Relaxed crystal structures

As2SeS2 (P21/c), relaxed in r2SCAN+rVV10:
{"group": "P2_1/c", "cell": {"a": 4.483, "b": 9.458, "c": 11.921, "beta": 107.48}, "sites": [["As", "4e", 0.053, 0.1288, 0.2785], ["As", "4e", 0.2881, 0.673, 0.9833], ["Se", "4e", 0.1802, 0.0825, 0.6633], ["S", "4e", 0.0602, 0.7044, 0.5987], ["S", "4e", 0.3688, 0.6313, 0.3831]]}

MgAs2O6 (P42/mnm), relaxed in r2SCAN+rVV10:
{"group": "P4_2/mnm", "cell": {"a": 4.421, "c": 8.577}, "sites": [["Mg", "2a", 0, 0, 0], ["As", "4e", 0, 0, 0.3316], ["O", "4f", 0.3172, 0.3172, 0], ["O", "8j", 0.2974, 0.2974, 0.3225]]}

LiAsO3 (R-3), relaxed in r2SCAN+rVV10:
{"group": "R-3", "cell": {"a": 4.803, "c": 14.044}, "sites": [["Li", "6c", 0, 0, 0.3648], ["As", "6c", 0, 0, 0.161], ["O", "18f", 0.325, 0.0341, 0.24]]}

LiAsO3 (Pnna), relaxed in r2SCAN+rVV10:
{"group": "Pnna", "cell": {"a": 4.797, "b": 4.674, "c": 7.922}, "sites": [["Li", "4c", 0.25, 0, 0.695], ["As", "4c", 0.25, 0, 0.0948], ["O", "4d", 0.0993, 0.25, 0.25], ["O", "8e", 0.0685, 0.2024, 0.9219]]}

CdAs2O6 (P63/mcm), relaxed in r2SCAN+rVV10:
{"group": "P6_3/mcm", "cell": {"a": 4.819, "c": 9.897}, "sites": [["Cd", "2a", 0, 0, 0.25], ["As", "4d", "1/3", "2/3", 0], ["O", "12k", 0.374, 0, 0.1033]]}

Li2CdAs4O12 (R-3), relaxed in r2SCAN+rVV10:
{"group": "R-3", "cell": {"a": 4.821, "c": 28.743}, "sites": [["Cd", "3a", 0, 0, 0], ["Li", "6c", 0, 0, 0.1499], ["As", "6c", 0, 0, 0.2498], ["As", "6c", 0, 0, 0.4197], ["O", "18f", 0.9945, 0.3697, 0.1208], ["O", "18f", 0.003, 0.6264, 0.0494]]}

CdAs2O6 (P63/mcm), relaxed in r2SCAN+rVV10:
{"group": "P6_3/mcm", "cell": {"a": 4.828, "c": 19.631}, "sites": [["Cd", "2b", 0, 0, 0], ["Cd", "2a", 0, 0, 0.25], ["As", "8h", "1/3", "2/3", 0.1241], ["O", "12k", 0.3758, 0, 0.072], ["O", "12k", 0.6261, 0, 0.1761]]}

CdAs2O6 (P321), relaxed in r2SCAN+rVV10:
{"group": "P321", "cell": {"a": 8.321, "c": 4.712}, "sites": [["Cd", "3e", 0.6291, 0, 0], ["As", "1a", 0, 0, 0], ["As", "2d", "1/3", "2/3", 0.5038], ["As", "3f", 0.3058, 0, 0.5], ["O", "6g", 0.1124, 0.9063, 0.7595], ["O", "6g", 0.4747, 0.6016, 0.7114], ["O", "6g", 0.2378, 0.7876, 0.2906]]}
